Relaxed surfaces of TbSeBrO3 (Pnma)

Miller indices refer to the conventional cell with roughly a = 7.3 Å, b = 7.1 Å, c = 9.0 Å. A slab's termination, or an adsorbate's site, needn't be the most stable one. Unless it was free, the lattice is the bulk crystal's, which may come from another functional.

A (101) slab (8 Br, 24 O, 8 Se and 8 Tb atoms), relaxed in r2SCAN+rVV10:
48
Lattice="6.914 0 0 0 11.632 0 0 0 28.2916" pbc="T T F"
Br 5.185 10.653 7.564
O 1.728 1.521 8.333
Se 1.728 11.571 8.655
Br 5.185 2.593 9.666
O 0.503 11.441 9.947
O 2.954 11.441 9.947
Tb 5.185 11.27 10.194
Se 1.728 3.606 10.304
O 5.185 9.108 10.835
O 0.506 4.727 10.872
O 2.951 4.727 10.872
Tb 5.185 4.975 11.15
O 1.728 2.477 11.526
O 3.955 6.914 11.664
O 6.416 6.914 11.664
Tb 1.728 0.251 11.788
Tb 1.728 6.422 11.947
Se 5.185 8.073 12.118
O 3.951 0.101 12.33
O 6.42 0.101 12.33
Br 1.728 9.131 12.838
Se 5.185 0.366 13.469
Br 5.185 3.729 13.549
O 1.728 5.678 13.938
O 5.185 10.537 14.354
Br 1.728 0.854 14.742
Se 1.728 4.216 14.823
Br 5.185 7.084 15.454
O 0.494 4.482 15.962
O 2.963 4.482 15.962
Se 1.728 8.141 16.174
Tb 5.185 9.793 16.345
Tb 5.185 4.332 16.503
O 0.498 9.301 16.628
O 2.959 9.301 16.628
O 5.185 2.106 16.766
Tb 1.728 11.24 17.142
O 3.963 11.488 17.42
O 6.408 11.488 17.42
O 1.728 7.106 17.457
Se 5.185 0.977 17.987
Tb 1.728 4.945 18.097
O 3.96 4.774 18.344
O 6.411 4.774 18.344
Br 1.728 1.99 18.626
Se 5.185 4.643 19.637
O 5.185 3.061 19.958
Br 1.728 5.562 20.728

A (101) slab (12 Br, 36 O, 12 Se and 12 Tb atoms), relaxed in r2SCAN+rVV10 with the first 30 atoms held:
72
Lattice="6.914 0 0 0 11.632 0 0 0 33.9753" pbc="T T F"
Br 5.185 3.699 13.374
Se 5.185 0.365 13.699
O 1.728 5.703 13.815
O 5.185 10.512 14.476
Se 1.728 4.217 14.593
Br 1.728 0.884 14.918
Br 5.185 7.054 15.357
O 0.504 4.438 15.794
O 2.953 4.438 15.794
Se 1.728 8.136 16.123
Tb 5.185 4.286 16.211
Tb 5.185 9.703 16.533
O 5.185 2.104 16.565
O 0.504 9.263 16.593
O 2.953 9.263 16.593
O 1.728 7.061 17.41
Tb 1.728 11.095 17.442
O 3.961 11.535 17.382
O 6.41 11.535 17.382
Tb 1.728 4.879 17.764
Se 5.185 1.03 17.852
O 3.961 4.728 18.181
O 6.41 4.728 18.181
Br 1.728 2.111 18.618
Br 5.185 8.281 19.057
Se 5.185 4.948 19.382
O 1.728 10.286 19.499
O 5.185 3.462 20.16
Se 1.728 8.8 20.277
Br 1.728 5.467 20.602
Br 5.185 10.766 7.762
O 1.728 1.61 8.434
Se 1.728 0.048 8.848
Br 5.185 2.724 9.591
O 0.503 11.616 10.139
O 2.954 11.616 10.139
Se 1.728 3.681 10.305
Tb 5.185 11.448 10.39
O 0.506 4.841 10.816
O 2.951 4.841 10.816
O 5.185 9.246 10.892
Tb 5.185 5.108 11.039
O 1.728 2.632 11.597
O 3.956 7.02 11.624
O 6.414 7.02 11.624
Tb 1.728 6.553 11.836
Tb 1.728 0.399 12.001
Se 5.185 8.169 12.131
O 3.954 0.188 12.516
O 6.417 0.188 12.516
Br 1.728 9.194 12.861
Br 5.185 11.603 21.114
O 0.497 8.977 21.46
O 2.96 8.977 21.46
Se 1.728 0.997 21.844
Tb 5.185 8.767 21.974
Tb 5.185 2.612 22.14
O 0.499 2.145 22.351
O 2.957 2.145 22.351
O 5.185 6.533 22.378
Tb 1.728 4.058 22.936
O 1.728 11.552 23.084
O 3.963 4.325 23.159
O 6.407 4.325 23.159
Tb 1.728 9.35 23.586
Se 5.185 5.484 23.67
O 3.96 9.182 23.836
O 6.411 9.182 23.836
Br 1.728 6.441 24.384
Se 5.185 9.118 25.128
O 5.185 7.555 25.541
Br 1.728 10.031 26.213
